Relaxed structures: AgAl with Ga on 2 of 10 Al sites

The cell and atoms relaxed within their starting symmetry. The learned potential PET-MAD chose the sites of any additives.

The crystal (Ag10Al8Ga2), relaxed in r2SCAN:
20
Lattice="5.0779 0.0086 0.001 2.5515 7.3511 0.0079 1.6995 2.9506 8.9087" pbc="T T T"
Al 0.865 1.478 1.107
Al 3.374 2.952 1.115
Al 5.914 4.416 1.11
Al 3.379 5.868 1.119
Al 5.952 7.348 1.113
Ag 2.547 1.469 3.265
Ag 5.077 2.947 3.267
Ag 2.533 4.409 3.276
Ag 5.083 5.887 3.271
Ag 7.637 7.362 3.266
Ag 1.693 2.948 5.635
Ag 4.235 4.429 5.635
Ag 6.793 5.907 5.631
Ag 4.257 7.366 5.647
Ag 6.797 8.833 5.636
Ga 3.402 2.922 7.835
Ga 5.945 4.461 7.836
Al 3.396 5.908 7.801
Al 5.933 7.366 7.806
Al 8.477 8.826 7.807
